Relaxed structures from a DFT study of the Si vacancy at the 30° Shockley partial in Si (Fd-3m)

They can include metastable forms and reference structures, such as a clean host or a free molecule. Learned potentials proposed many of the starting structures, and made any amorphous part.

The defect in the perfect supercell (Si575), relaxed in r2SCAN:
575
Lattice="20.0042 -18.8602 0 20.0042 18.8602 0 0 0 15.3993" pbc="T T T"
Si 22.223 -13.365 0.002
Si 24.444 -12.58 0.009
Si 17.783 -10.217 -0.001
Si 24.438 -10.222 0.016
Si 20.007 -9.429 0.004
Si 26.656 -9.442 0.028
Si 20.015 -7.07 0.004
Si 26.685 -7.086 0.009
Si 15.565 -6.285 0.002
Si 22.242 -6.287 0.005
Si 28.913 -6.311 0.019
Si 15.563 -3.927 0.003
Si 22.237 -3.929 0.004
Si 11.114 -3.145 -0.001
Si 17.787 -3.139 0.005
Si 24.463 -3.149 0
Si 11.114 -0.788 0.004
Si 17.783 -0.78 0.006
Si 24.457 -0.79 -0.001
Si 13.337 -0.002 0.008
Si 20.008 0.003 0.003
Si 6.663 2.349 0.004
Si 13.335 2.356 0.015
Si 20.003 2.361 0.001
Si 8.886 3.133 0.011
Si 15.555 3.151 0.012
Si 8.882 5.488 0.019
Si 15.549 5.511 0.018
Si 11.104 6.271 0.03
Si 11.102 8.623 0.037
Si 13.318 11.728 -0.002
Si 13.335 9.385 0.086
Si 18.892 -15.719 1.916
Si 18.893 -13.361 1.921
Si 25.557 -13.365 1.934
Si 14.448 -12.576 1.915
Si 21.115 -12.574 1.927
Si 14.449 -10.217 1.919
Si 21.114 -10.216 1.932
Si 27.779 -10.225 1.948
Si 16.673 -9.429 1.924
Si 23.336 -9.432 1.94
Si 9.999 -7.074 1.917
Si 16.68 -7.07 1.928
Si 23.351 -7.074 1.934
Si 12.224 -6.287 1.922
Si 18.906 -6.282 1.933
Si 25.577 -6.293 1.936
Si 32.223 -6.309 1.922
Si 32.238 -3.957 1.891
Si 5.551 -3.935 1.91
Si 12.226 -3.93 1.924
Si 18.899 -3.922 1.932
Si 25.578 -3.937 1.923
Si 27.806 -3.159 1.915
Si 34.454 -3.154 1.886
Si 7.775 -3.149 1.918
Si 14.45 -3.143 1.929
Si 21.126 -3.142 1.93
Si 1.108 -0.79 1.909
Si 7.777 -0.792 1.923
Si 14.449 -0.785 1.933
Si 21.12 -0.784 1.929
Si 27.797 -0.802 1.914
Si 34.453 -0.796 1.897
Si 3.331 -0.005 1.916
Si 10 -0.006 1.929
Si 16.671 0.006 1.933
Si 23.346 -0.003 1.926
Si 30.029 -0.049 1.882
Si 36.674 -0.005 1.903
Si 30.019 2.322 1.897
Si 3.332 2.353 1.922
Si 10 2.351 1.936
Si 16.668 2.365 1.938
Si 23.339 2.356 1.924
Si 36.674 2.353 1.91
Si 5.554 3.138 1.929
Si 12.223 3.136 1.942
Si 25.564 3.136 1.919
Si 32.232 3.134 1.905
Si 18.89 3.152 1.925
Si 18.883 5.511 1.919
Si 25.558 5.495 1.918
Si 32.23 5.494 1.911
Si 7.775 6.279 1.943
Si 21.108 6.291 1.917
Si 27.783 6.278 1.914
Si 21.101 8.649 1.908
Si 27.779 8.638 1.915
Si 16.663 9.427 1.923
Si 23.326 9.428 1.909
Si 30.002 9.428 1.916
Si 16.657 11.782 1.863
Si 23.31 11.785 1.887
Si 18.878 12.569 1.887
Si 25.541 12.568 1.902
Si 18.887 14.926 1.893
Si 21.11 15.712 1.903
Si 30.007 -7.09 1.952
Si 12.222 5.491 1.952
Si 14.446 6.27 1.96
Si 14.451 8.618 1.994
Si 9.997 9.415 1.959
Si 20.006 -16.502 3.841
Si 22.228 -15.717 3.847
Si 15.561 -13.358 3.841
Si 17.784 -12.571 3.846
Si 11.112 -10.218 3.839
Si 13.336 -9.43 3.844
Si 13.338 -7.072 3.846
Si 8.881 -6.29 3.839
Si 8.889 -3.933 3.844
Si 28.909 -3.938 3.848
Si 35.568 -3.929 3.812
Si 31.129 -3.152 3.817
Si 4.444 -3.146 3.836
Si 11.113 -3.146 3.85
Si 4.446 -0.788 3.841
Si 24.461 -0.792 3.849
Si 31.127 -0.797 3.828
Si 37.788 -0.785 3.828
Si 0.002 0.001 3.834
Si 6.668 -0.003 3.848
Si 26.687 -0.013 3.844
Si 33.346 -0.002 3.822
Si 26.679 2.346 3.842
Si 33.344 2.356 3.831
Si 22.225 3.146 3.849
Si 28.905 3.12 3.828
Si 35.565 3.145 3.835
Si 22.218 5.504 3.846
Si 28.899 5.484 3.834
Si 24.444 6.284 3.842
Si 31.117 6.284 3.835
Si 17.779 8.645 3.847
Si 24.438 8.643 3.839
Si 20 9.43 3.841
Si 26.664 9.424 3.839
Si 13.346 11.78 3.847
Si 20.006 11.787 3.811
Si 26.658 11.783 3.832
Si 15.562 12.575 3.792
Si 22.225 12.571 3.823
Si 22.226 14.929 3.828
Si 17.785 15.718 3.819
Si 22.229 -13.359 3.852
Si 24.451 -12.574 3.859
Si 17.785 -10.213 3.85
Si 24.454 -10.216 3.863
Si 20.008 -9.426 3.857
Si 26.677 -9.433 3.873
Si 20.023 -7.068 3.86
Si 26.687 -7.076 3.868
Si 15.563 -6.284 3.851
Si 22.254 -6.286 3.868
Si 28.908 -6.293 3.879
Si 15.563 -3.926 3.854
Si 22.242 -3.929 3.855
Si 24.469 -3.15 3.853
Si 17.785 -3.133 3.858
Si 11.114 -0.788 3.854
Si 17.78 -0.772 3.863
Si 13.336 -0.001 3.859
Si 20.006 0.007 3.854
Si 6.668 2.355 3.853
Si 13.336 2.357 3.867
Si 20 2.366 3.854
Si 8.891 3.141 3.86
Si 15.558 3.144 3.871
Si 8.891 5.498 3.867
Si 15.559 5.498 3.884
Si 11.113 6.283 3.875
Si 17.779 6.288 3.853
Si 11.115 8.639 3.883
Si 13.336 9.427 3.902
Si 32.246 -3.924 5.743
Si 34.465 -3.133 5.736
Si 34.459 -0.777 5.746
Si 16.695 11.792 5.701
Si 18.908 12.579 5.734
Si 18.901 14.936 5.743
Si 18.898 -15.712 5.765
Si 18.898 -13.354 5.771
Si 25.566 -13.357 5.784
Si 14.448 -12.571 5.765
Si 21.121 -12.568 5.777
Si 14.448 -10.214 5.769
Si 21.125 -10.21 5.781
Si 27.795 -10.213 5.798
Si 16.672 -9.427 5.774
Si 23.351 -9.427 5.79
Si 9.997 -7.075 5.765
Si 16.677 -7.069 5.776
Si 23.377 -7.07 5.798
Si 30.036 -7.071 5.804
Si 12.222 -6.288 5.771
Si 18.902 -6.282 5.78
Si 25.616 -6.29 5.814
Si 32.248 -6.273 5.774
Si 5.556 -3.932 5.763
Si 12.226 -3.929 5.775
Si 18.901 -3.924 5.78
Si 25.583 -3.934 5.783
Si 27.808 -3.157 5.782
Si 7.779 -3.145 5.769
Si 14.45 -3.14 5.779
Si 21.126 -3.141 5.779
Si 1.116 -0.783 5.759
Si 7.78 -0.787 5.774
Si 14.449 -0.781 5.785
Si 21.121 -0.782 5.778
Si 27.798 -0.797 5.774
Si 3.338 0.002 5.766
Si 10.003 0.001 5.779
Si 16.667 0.018 5.793
Si 23.347 -0.002 5.774
Si 30.019 -0.012 5.76
Si 36.681 0.008 5.752
Si 30.013 2.348 5.761
Si 3.338 2.36 5.772
Si 10.004 2.359 5.785
Si 16.661 2.383 5.807
Si 23.341 2.356 5.772
Si 36.679 2.364 5.759
Si 5.561 3.146 5.778
Si 12.225 3.148 5.791
Si 25.566 3.137 5.768
Si 32.231 3.148 5.754
Si 18.889 3.152 5.783
Si 12.226 5.506 5.801
Si 18.882 5.51 5.785
Si 25.56 5.496 5.766
Si 32.229 5.504 5.761
Si 7.785 6.29 5.791
Si 14.445 6.301 5.807
Si 21.108 6.29 5.775
Si 27.786 6.274 5.762
Si 21.101 8.647 5.774
Si 27.781 8.635 5.763
Si 14.448 8.657 5.832
Si 10.014 9.432 5.809
Si 16.67 9.437 5.771
Si 23.328 9.428 5.768
Si 30.003 9.426 5.765
Si 23.33 11.785 5.756
Si 25.555 12.569 5.762
Si 21.121 15.72 5.753
Si 15.601 12.589 7.609
Si 20.011 -16.495 7.69
Si 22.234 -15.71 7.696
Si 15.562 -13.354 7.69
Si 22.236 -13.352 7.702
Si 17.785 -12.569 7.695
Si 24.46 -12.566 7.709
Si 11.112 -10.218 7.691
Si 17.785 -10.212 7.699
Si 24.467 -10.208 7.714
Si 13.335 -9.431 7.695
Si 20.009 -9.426 7.704
Si 26.696 -9.423 7.726
Si 13.337 -7.073 7.696
Si 20.016 -7.068 7.705
Si 26.764 -7.068 7.748
Si 8.887 -6.289 7.692
Si 15.562 -6.285 7.7
Si 22.244 -6.285 7.71
Si 8.891 -3.93 7.695
Si 15.563 -3.927 7.703
Si 22.239 -3.927 7.705
Si 28.932 -3.94 7.71
Si 35.579 -3.912 7.657
Si 31.148 -3.152 7.677
Si 4.447 -3.144 7.687
Si 11.114 -3.142 7.7
Si 17.786 -3.139 7.705
Si 24.465 -3.147 7.705
Si 4.448 -0.785 7.692
Si 11.116 -0.782 7.705
Si 17.784 -0.78 7.709
Si 24.459 -0.789 7.7
Si 31.136 -0.793 7.686
Si 37.795 -0.774 7.675
Si 0.008 0.008 7.683
Si 6.67 0.002 7.698
Si 13.338 0.009 7.71
Si 20.008 0.004 7.704
Si 26.684 -0.009 7.697
Si 33.347 0.02 7.666
Si 26.678 2.35 7.694
Si 6.672 2.361 7.704
Si 13.335 2.37 7.719
Si 20.004 2.362 7.705
Si 33.343 2.371 7.678
Si 8.895 3.15 7.71
Si 22.228 3.143 7.699
Si 28.902 3.13 7.691
Si 15.544 3.192 7.737
Si 35.568 3.151 7.684
Si 8.899 5.509 7.716
Si 22.223 5.502 7.697
Si 28.897 5.491 7.691
Si 11.119 6.303 7.725
Si 17.767 6.306 7.711
Si 24.448 6.283 7.693
Si 31.118 6.284 7.689
Si 24.444 8.641 7.691
Si 11.129 8.661 7.738
Si 17.751 8.662 7.715
Si 19.983 9.436 7.7
Si 26.669 9.423 7.689
Si 13.387 11.824 7.696
Si 19.991 11.792 7.675
Si 26.667 11.783 7.688
Si 22.218 12.574 7.682
Si 22.229 14.932 7.68
Si 17.793 15.731 7.664
Si 29.03 -6.293 7.788
Si 15.528 5.571 7.766
Si 13.344 9.471 7.761
Si 18.901 -15.707 9.615
Si 18.899 -13.351 9.62
Si 25.574 -13.349 9.634
Si 14.449 -12.574 9.617
Si 21.121 -12.568 9.625
Si 14.449 -10.216 9.62
Si 21.122 -10.211 9.628
Si 16.672 -9.429 9.624
Si 23.345 -9.428 9.634
Si 10.001 -7.074 9.617
Si 16.676 -7.071 9.625
Si 23.362 -7.071 9.632
Si 12.225 -6.287 9.621
Si 18.901 -6.284 9.629
Si 25.592 -6.291 9.639
Si 5.556 -3.932 9.614
Si 12.227 -3.929 9.624
Si 18.899 -3.926 9.629
Si 25.581 -3.934 9.629
Si 32.292 -3.923 9.596
Si 27.808 -3.156 9.629
Si 7.779 -3.143 9.619
Si 14.45 -3.141 9.628
Si 21.124 -3.142 9.629
Si 34.477 -3.074 9.569
Si 1.115 -0.78 9.61
Si 7.782 -0.784 9.623
Si 14.449 -0.783 9.632
Si 21.121 -0.784 9.628
Si 27.797 -0.798 9.622
Si 34.467 -0.736 9.587
Si 3.338 0.005 9.617
Si 10.005 0.006 9.629
Si 16.67 0.01 9.633
Si 23.345 -0.002 9.625
Si 30.023 -0.024 9.618
Si 36.69 0.022 9.599
Si 30.015 2.339 9.617
Si 3.34 2.363 9.622
Si 10.006 2.367 9.635
Si 16.665 2.371 9.639
Si 23.341 2.356 9.623
Si 36.684 2.374 9.609
Si 25.565 3.138 9.619
Si 32.232 3.141 9.61
Si 5.563 3.151 9.628
Si 12.228 3.163 9.643
Si 18.89 3.152 9.629
Si 18.883 5.511 9.63
Si 25.561 5.496 9.618
Si 32.23 5.499 9.614
Si 7.796 6.303 9.642
Si 21.109 6.29 9.622
Si 27.785 6.279 9.616
Si 21.103 8.648 9.62
Si 27.782 8.638 9.616
Si 23.329 9.428 9.615
Si 30.005 9.427 9.617
Si 16.627 9.472 9.639
Si 16.645 11.825 9.566
Si 23.325 11.786 9.61
Si 18.879 12.592 9.597
Si 25.553 12.57 9.613
Si 18.899 14.943 9.59
Si 21.121 15.723 9.603
Si 27.816 -10.194 9.65
Si 30.258 -7.051 9.736
Si 12.225 5.528 9.657
Si 14.407 6.416 9.707
Si 10.047 9.456 9.675
Si 32.61 -6.25 9.774
Si 14.355 8.84 9.798
Si 15.236 12.606 11.284
Si 20.003 -16.505 11.54
Si 22.226 -15.719 11.546
Si 15.56 -13.36 11.542
Si 17.783 -12.572 11.545
Si 11.113 -10.218 11.542
Si 17.784 -10.214 11.549
Si 13.336 -9.431 11.545
Si 13.338 -7.073 11.546
Si 8.887 -6.289 11.542
Si 28.927 -3.951 11.548
Si 8.891 -3.931 11.544
Si 35.548 -3.925 11.473
Si 31.161 -3.196 11.529
Si 4.442 -3.146 11.538
Si 11.114 -3.143 11.549
Si 4.444 -0.788 11.541
Si 24.458 -0.79 11.549
Si 31.14 -0.825 11.541
Si 37.779 -0.79 11.524
Si 6.668 0 11.547
Si 26.683 -0.01 11.545
Si 33.347 -0.003 11.527
Si 26.678 2.349 11.544
Si 33.343 2.355 11.536
Si 22.227 3.144 11.548
Si 28.902 3.13 11.54
Si 35.565 3.142 11.537
Si 22.223 5.502 11.545
Si 28.898 5.491 11.54
Si 24.448 6.283 11.542
Si 31.118 6.284 11.54
Si 24.444 8.642 11.54
Si 17.753 8.663 11.546
Si 19.983 9.435 11.54
Si 26.668 9.425 11.54
Si 19.972 11.792 11.522
Si 26.667 11.784 11.538
Si 22.205 12.572 11.533
Si 22.221 14.929 11.531
Si 17.776 15.71 11.507
Si 20 18.856 11.534
Si 22.228 -13.36 11.55
Si 24.452 -12.575 11.556
Si 24.454 -10.217 11.558
Si 20.008 -9.428 11.553
Si 26.678 -9.435 11.567
Si 20.015 -7.07 11.553
Si 26.717 -7.079 11.555
Si 15.563 -6.285 11.55
Si 22.242 -6.287 11.555
Si 28.959 -6.309 11.566
Si 15.563 -3.927 11.552
Si 22.238 -3.929 11.553
Si 17.786 -3.139 11.554
Si 24.463 -3.148 11.551
Si 11.114 -0.785 11.553
Si 17.783 -0.779 11.556
Si 13.337 0.003 11.556
Si 20.007 0.003 11.553
Si 6.669 2.358 11.553
Si 13.335 2.363 11.562
Si 20.003 2.362 11.552
Si 8.892 3.148 11.56
Si 15.551 3.163 11.56
Si 8.892 5.508 11.569
Si 15.542 5.529 11.57
Si 11.117 6.294 11.586
Si 17.769 6.304 11.552
Si 11.104 8.657 11.621
Si 13.196 9.723 11.809
Si 32.321 -6.659 13.32
Si 16.454 11.808 13.296
Si 32.293 -4.175 13.359
Si 34.443 -3.194 13.418
Si 34.443 -0.823 13.444
Si 18.756 12.566 13.386
Si 18.866 14.92 13.437
Si 18.888 -15.724 13.465
Si 18.891 -13.364 13.47
Si 25.549 -13.375 13.484
Si 14.448 -12.574 13.466
Si 21.115 -12.576 13.475
Si 14.449 -10.216 13.47
Si 21.117 -10.216 13.478
Si 27.742 -10.247 13.507
Si 29.948 -9.477 13.525
Si 16.672 -9.429 13.474
Si 23.342 -9.432 13.483
Si 10.002 -7.074 13.467
Si 16.676 -7.071 13.475
Si 23.358 -7.074 13.478
Si 30.021 -7.133 13.5
Si 12.226 -6.287 13.471
Si 18.901 -6.284 13.478
Si 25.589 -6.293 13.477
Si 5.553 -3.934 13.463
Si 12.227 -3.929 13.474
Si 18.899 -3.926 13.478
Si 25.578 -3.936 13.475
Si 27.805 -3.16 13.467
Si 7.777 -3.147 13.468
Si 14.45 -3.142 13.477
Si 21.124 -3.143 13.478
Si 1.1 -0.797 13.458
Si 7.777 -0.79 13.473
Si 14.449 -0.783 13.481
Si 21.12 -0.785 13.477
Si 27.797 -0.801 13.468
Si 3.325 -0.011 13.465
Si 10 -0.004 13.478
Si 16.67 0.009 13.48
Si 23.345 -0.003 13.474
Si 30.023 -0.026 13.457
Si 36.664 -0.02 13.452
Si 3.327 2.347 13.471
Si 30.015 2.338 13.463
Si 36.669 2.343 13.46
Si 9.998 2.353 13.484
Si 16.666 2.37 13.483
Si 23.34 2.355 13.472
Si 5.549 3.131 13.478
Si 12.221 3.136 13.491
Si 25.564 3.137 13.468
Si 32.232 3.139 13.46
Si 18.89 3.151 13.476
Si 12.215 5.491 13.503
Si 18.884 5.509 13.472
Si 25.561 5.496 13.467
Si 32.23 5.498 13.464
Si 7.764 6.264 13.494
Si 14.425 6.293 13.496
Si 21.108 6.29 13.469
Si 27.785 6.279 13.465
Si 21.101 8.648 13.462
Si 27.782 8.638 13.464
Si 14.403 8.656 13.527
Si 23.327 9.428 13.462
Si 30.005 9.427 13.466
Si 16.616 9.455 13.454
Si 23.323 11.785 13.454
Si 25.55 12.569 13.461
Si 21.097 15.704 13.451
Si 31.17 -3.267 15.307
Si 31.146 -0.872 15.347
Si 19.926 11.79 15.327
Si 15.522 12.552 15.333
Si 20 -16.509 15.39
Si 22.223 -15.723 15.396
Si 15.558 -13.365 15.39
Si 17.781 -12.576 15.395
Si 11.113 -10.218 15.391
Si 13.336 -9.43 15.395
Si 13.34 -7.072 15.397
Si 8.887 -6.29 15.39
Si 28.919 -3.959 15.386
Si 35.552 -3.95 15.356
Si 8.89 -3.932 15.393
Si 4.436 -3.152 15.385
Si 4.439 -0.794 15.39
Si 37.78 -0.797 15.377
Si 6.663 -0.008 15.397
Si 26.683 -0.011 15.392
Si 33.343 -0.023 15.368
Si 26.677 2.348 15.392
Si 33.34 2.341 15.379
Si 22.227 3.143 15.397
Si 28.901 3.13 15.385
Si 35.562 3.134 15.384
Si 22.222 5.501 15.393
Si 28.897 5.491 15.389
Si 17.767 6.303 15.392
Si 24.447 6.283 15.391
Si 31.118 6.284 15.389
Si 24.443 8.641 15.387
Si 17.753 8.665 15.378
Si 19.98 9.435 15.381
Si 26.667 9.424 15.388
Si 26.667 11.783 15.385
Si 22.174 12.568 15.356
Si 22.213 14.924 15.375
Si 17.768 15.705 15.369
Si 19.998 18.853 15.384
